Relaxed structures: Zn0.1875Cd0.8125Te/CdTe on Zn0.125Cd0.875Te(001)

Each layer is strained to the substrate's lattice, and an alloy is one quasirandom cell.

Bulk CdTe, strained in its (001) plane (CdTe), relaxed in r2SCAN+rVV10:
{"group": "I-4m2", "cell": {"a": 4.577, "c": 6.602}, "sites": [["Cd", "2a", 0, 0, 0], ["Te", "2d", 0, 0.5, 0.75]]}

A superlattice of the two layers (44 Cd, 48 Te and 4 Zn atoms), relaxed in r2SCAN:
96
Lattice="9.1542 0 0 0 9.1542 0 0 0 39.0269" pbc="T T T"
Cd 0 4.577 0.734
Zn 0 0 0.772
Cd 4.577 0 0.809
Cd 4.577 4.577 0.8
Te 2.162 0 2.313
Te 6.992 0 2.313
Te 2.262 4.577 2.405
Te 6.893 4.577 2.405
Cd 2.208 2.263 4.009
Cd 6.946 2.263 4.009
Cd 2.208 6.891 4.009
Cd 6.946 6.891 4.009
Te 4.577 2.281 5.542
Te 4.577 6.873 5.542
Te 0 2.287 5.772
Te 0 6.867 5.772
Zn 0 0 7.183
Cd 4.577 0 7.178
Zn 0 4.577 7.191
Cd 4.578 4.577 7.182
Te 2.183 0 8.683
Te 6.972 0 8.683
Te 2.176 4.577 8.711
Te 6.979 4.577 8.711
Cd 2.22 2.273 10.348
Cd 6.934 2.273 10.348
Cd 2.22 6.881 10.348
Cd 6.934 6.881 10.348
Te 4.577 2.288 11.899
Te 4.577 6.866 11.899
Te 0 2.184 12.087
Te 0 6.97 12.087
Cd 4.577 4.577 13.544
Zn 0 0 13.601
Cd 4.577 0 13.553
Cd 0 4.577 13.596
Te 2.196 0 15.102
Te 6.958 0 15.102
Te 2.305 4.577 15.207
Te 6.849 4.577 15.207
Cd 2.273 2.256 16.802
Cd 6.881 2.256 16.802
Cd 2.273 6.899 16.802
Cd 6.881 6.899 16.802
Te 4.577 2.267 18.432
Te 4.577 6.888 18.432
Te 0 2.282 18.465
Te 0 6.872 18.465
Cd 0 0 20.12
Cd 4.577 0 20.104
Cd 0 4.577 20.107
Cd 4.577 4.577 20.06
Te 2.301 4.577 21.734
Te 6.853 4.577 21.734
Te 2.293 0 21.755
Te 6.861 0 21.755
Cd 2.293 2.294 23.392
Cd 6.861 2.294 23.392
Cd 2.293 6.86 23.392
Cd 6.861 6.86 23.392
Te 0 2.29 25.034
Te 4.577 2.29 25.043
Te 0 6.864 25.034
Te 4.577 6.865 25.043
Cd 0 0 26.683
Cd 4.577 0 26.689
Cd 0 4.577 26.683
Cd 4.577 4.577 26.689
Te 2.288 0 28.336
Te 6.866 0 28.336
Te 2.287 4.577 28.331
Te 6.867 4.577 28.331
Cd 2.291 2.292 29.981
Cd 6.863 2.292 29.981
Cd 2.291 6.863 29.981
Cd 6.863 6.863 29.981
Te 0 2.295 31.624
Te 4.577 2.302 31.635
Te 0 6.86 31.624
Te 4.577 6.852 31.635
Cd 0 0 33.26
Cd 4.577 0 33.261
Cd 0 4.577 33.281
Cd 4.577 4.577 33.311
Te 2.288 0 34.901
Te 6.866 0 34.901
Te 2.272 4.577 34.951
Te 6.882 4.577 34.951
Cd 2.264 2.267 36.575
Cd 6.89 2.267 36.575
Cd 2.264 6.887 36.575
Cd 6.89 6.887 36.575
Te 4.577 2.287 38.188
Te 4.577 6.868 38.188
Te 0 2.173 38.26
Te 0 6.981 38.26
